Relaxed structures: P42/mnm CrO2(100) on Fm-3m MgO(100)

2 cells of CrO2(100) on 3 of MgO(100), with [001] along [011]; the film is strained by +1.5% and +0.7% in the plane and −1.2% along its normal. The learned potential PET-MAD placed the film on the substrate, for up to three pairs of terminations. DFT then relaxed up to 6 Å on each side of the interface, with the rest of the substrate held and the rest of the film rigid, and the same atoms of each slab alone.

The interface (12 Cr, 27 Mg and 51 O atoms), relaxed in r2SCAN+rVV10:
90
Lattice="2.9591 0 0 0 8.8772 0 0 0 44.8" pbc="T T F"
O 1.477 1.479 6.647
O 1.477 4.438 6.647
O 1.477 7.397 6.647
Mg 2.956 0 6.663
Mg 2.956 2.959 6.663
Mg 2.956 5.918 6.663
O 2.956 -0.001 8.771
Mg 1.477 1.479 8.752
O 2.956 2.958 8.771
Mg 1.477 4.439 8.752
O 2.956 5.918 8.771
Mg 1.477 7.397 8.752
Mg 2.957 0 10.846
Mg 2.957 2.959 10.846
Mg 2.957 5.918 10.846
O 1.478 1.479 10.864
O 1.478 4.438 10.864
O 1.478 7.397 10.864
O 0 0 12.946
Mg 1.48 1.48 12.946
O 0 2.959 12.946
Mg 1.48 4.439 12.946
O 0 5.918 12.946
Mg 1.48 7.398 12.946
Mg 0 0 15.039
O 1.48 1.48 15.039
Mg 0 2.959 15.039
O 1.48 4.439 15.039
Mg 0 5.918 15.039
O 1.48 7.398 15.039
O 0 0 17.131
Mg 1.48 1.48 17.131
O 0 2.959 17.131
Mg 1.48 4.439 17.131
O 0 5.918 17.131
Mg 1.48 7.398 17.131
O 1.48 1.463 19.238
Mg 0 2.954 19.23
O 1.48 4.45 19.224
Mg 0 5.93 19.23
O 1.48 7.406 19.236
Mg 0 8.874 19.239
O 0 2.952 21.284
Mg 1.48 4.447 21.304
O 0 5.964 21.338
Mg 1.48 1.483 21.354
Mg 1.48 7.393 21.35
O 0 8.843 21.402
O 1.48 4.465 23.301
O 1.48 1.51 23.429
Mg 0 2.992 23.38
Mg 0 0.07 23.533
Mg 0 5.84 23.483
O 1.48 7.303 23.758
O 0.001 3.484 25.346
O 0 8.618 25.498
Cr 1.48 7.691 26.085
Cr 1.48 2.984 26.311
O 0.001 6.513 26.672
O 0.001 1.984 27.08
O 1.481 4.346 27.421
O 1.481 8.673 27.61
Cr 0.001 5.3 28.238
Cr 2.958 0.721 28.432
O 1.48 6.174 29.066
O 1.479 1.624 29.228
O 0.001 3.911 29.611
O 0 8.299 29.718
Cr 1.478 3.032 30.485
Cr 1.48 7.428 30.532
O 0.001 2.13 31.354
O 0.001 6.568 31.354
O 1.481 4.349 31.812
O 1.481 8.788 31.812
Cr 0.001 0.786 32.671
Cr 0.001 5.225 32.671
O 1.481 1.663 33.53
O 1.481 6.101 33.53
O 0.001 3.882 33.988
O 0.001 8.32 33.988
Cr 1.481 3.006 34.847
Cr 1.481 7.444 34.847
O 0.001 2.13 35.706
O 0.001 6.568 35.706
O 1.481 4.349 36.163
O 1.481 8.788 36.163
Cr 0.001 0.786 37.022
Cr 0.001 5.225 37.022
O 1.481 1.663 37.881
O 1.481 6.101 37.881

The strained slab of P42/mnm CrO2(100) alone (12 Cr and 24 O atoms), relaxed in r2SCAN+rVV10:
36
Lattice="2.9591 0 0 0 8.8772 0 0 0 25.6" pbc="T T F"
O 0.002 3.227 6.489
O 0.002 7.665 6.489
Cr 1.482 2.712 7.413
Cr 1.482 7.15 7.413
O 0.003 1.619 8.145
O 0.003 6.058 8.145
O 1.482 3.922 8.692
O 1.482 8.361 8.692
Cr 0.002 0.403 9.565
Cr 0.002 4.841 9.565
O 1.482 1.275 10.375
O 1.482 5.713 10.375
O 0.001 3.486 10.864
O 0.001 7.925 10.864
Cr 1.48 2.626 11.729
Cr 1.48 7.065 11.729
O 0.001 1.749 12.571
O 0.001 6.187 12.571
O 1.481 3.968 13.029
O 1.481 8.406 13.029
Cr 0.001 0.405 13.888
Cr 0.001 4.844 13.888
O 1.481 1.281 14.747
O 1.481 5.72 14.747
O 0.001 3.501 15.204
O 0.001 7.939 15.204
Cr 1.481 2.625 16.063
Cr 1.481 7.063 16.063
O 0.001 1.749 16.922
O 0.001 6.187 16.922
O 1.481 3.968 17.38
O 1.481 8.406 17.38
Cr 0.001 0.405 18.239
Cr 0.001 4.844 18.239
O 1.481 1.281 19.098
O 1.481 5.72 19.098
